Relaxed surfaces of NaAl2P3Sn (R3m)

Miller indices refer to the conventional cell with roughly a = 3.9 Å, c = 36.6 Å. A slab's termination, or an adsorbate's site, needn't be the most stable one. Unless it was free, the lattice is the bulk crystal's, which may come from another functional.

A (0001) slab (2 Al, 1 Na, 3 P and 1 Sn atoms), relaxed in r2SCAN+rVV10 with the first 3 atoms held:
7
Lattice="3.8677 0 0 -1.9339 3.3495 0 0 0 24.3031" pbc="T T F"
Al 0 2.233 10.101
P 0 2.233 12.495
Al 0 0 13.244
Na 0 0 7.499
P 1.934 1.117 9.202
P 0 0 15.577
Sn 1.934 1.117 16.91

A (11-20) slab (12 Al, 6 Na, 18 P and 6 Sn atoms), relaxed in r2SCAN+rVV10:
42
Lattice="6.6991 0 0 2.233 12.2033 0 0 0 24.4893" pbc="T T F"
P 6.782 8.253 7.148
P 2.306 5.175 7.215
Na 6.578 0.094 7.32
P 4.439 1.863 7.378
Sn 4.642 9.499 7.569
Al 2.527 2.955 7.898
Al 6.991 6.053 7.888
Al 3.282 5.818 9.249
Na 3.348 0.086 9.318
P 1.041 1.842 9.32
Al 5.494 2.673 9.293
P 3.298 8.187 9.3
Sn 7.738 9.456 9.262
P 5.523 5.08 9.389
P 2.186 5.073 11.221
Na 6.641 0.004 11.28
P 4.419 1.872 11.291
Al 2.177 2.677 11.279
Al 6.645 5.809 11.339
P 6.655 8.194 11.267
Sn 4.426 9.476 11.277
Na 3.292 0.004 13.21
P 1.07 1.872 13.198
Al 5.526 2.677 13.211
Al 3.295 5.809 13.15
P 3.305 8.194 13.223
Sn 7.776 9.476 13.212
P 5.535 5.073 13.269
P 2.174 5.08 15.1
Na 6.697 0.086 15.171
P 4.391 1.842 15.17
Al 2.144 2.673 15.197
Al 6.631 5.818 15.24
P 6.647 8.187 15.189
Sn 4.389 9.456 15.227
Al 5.877 2.955 16.592
Al 3.642 6.053 16.601
Sn 7.991 9.499 16.92
P 1.09 1.863 17.111
Na 3.228 0.094 17.169
P 5.655 5.175 17.274
P 3.433 8.253 17.341

A (0 1 -1 14) slab (10 Al, 5 Na, 15 P and 5 Sn atoms), relaxed in r2SCAN+rVV10 with the first 10 atoms held:
35
Lattice="3.8677 0 0 0 19.8307 0 0 0 23.8407" pbc="T T F"
Al 1.934 0.795 10.218
P 0 19.232 10.247
Na 0 14.569 11.532
P 1.934 7.714 11.823
Al 0 3.609 12.009
P 1.934 2.268 12.105
Sn 0 9.375 12.137
P 1.934 16.592 12.308
Al 0 17.985 12.279
Na 1.934 11.929 13.594
P 1.934 12.958 7.4
Na 0 0.018 7.525
P 1.934 7.531 7.84
P 1.934 2.022 8.071
Sn 0 14.434 8.147
Al 0 8.663 8.439
Al 0 3.209 8.604
Na 1.934 16.964 9.537
P 0 10.538 9.778
Al 1.934 6.363 9.871
Sn 1.934 12.296 9.938
P 0 4.979 10.037
P 0 5.012 13.896
P 0 19.505 14.105
Al 1.934 1.032 14.173
Sn 1.934 6.675 14.238
P 0 14.027 14.355
Al 1.934 15.419 14.457
Al 0 17.829 15.739
Al 0 12.412 16.033
Na 0 9.153 16.062
Sn 0 3.716 16.211
P 1.934 2.093 16.251
P 1.934 11.242 16.444
P 1.934 16.768 16.406

A (11-23) slab (12 Al, 6 Na, 18 P and 6 Sn atoms), relaxed in r2SCAN+rVV10 with the first 16 atoms held:
42
Lattice="6.6991 0 0 -1.1165 12.3556 0 0 0 25.8544" pbc="T T F"
Sn 1.117 9.094 10.804
Na 5.583 11.781 11.23
P 4.466 1.258 11.521
Al 2.233 2.083 11.651
P 2.233 4.448 12.026
Al 0 5.188 12.143
P 0 7.538 12.516
Sn 4.466 8.792 12.714
Na 2.233 11.478 13.14
P 1.117 0.956 13.431
Al 5.583 1.78 13.561
P 5.583 4.145 13.936
Al 3.35 4.885 14.053
P 3.35 7.235 14.426
Sn 1.117 8.489 14.624
Na 5.583 11.176 15.05
Na 6.601 0.197 7.381
P 4.461 1.829 7.66
P 2.365 5.149 8.039
Al 2.567 2.848 8.352
P 0.179 8.232 8.484
Al 0.352 5.929 8.817
Sn 4.757 9.36 9.159
Na 2.27 12.09 9.311
P 1.085 1.537 9.584
Al 5.527 2.354 9.675
P 5.569 4.727 10.118
Al 3.319 5.457 10.167
P 3.345 7.802 10.563
P 4.435 0.655 15.343
Al 2.183 1.453 15.515
P 2.199 3.849 15.822
Al -0.042 4.595 16.03
P -0.011 6.948 16.406
Sn 4.422 8.194 16.639
Al 5.933 1.542 16.902
P 1.11 0.345 17.251
Na 2.281 11.176 17.326
Al 3.68 4.568 17.447
P 5.705 3.61 17.934
Sn 1.499 8.068 18.161
P 3.506 6.611 18.506
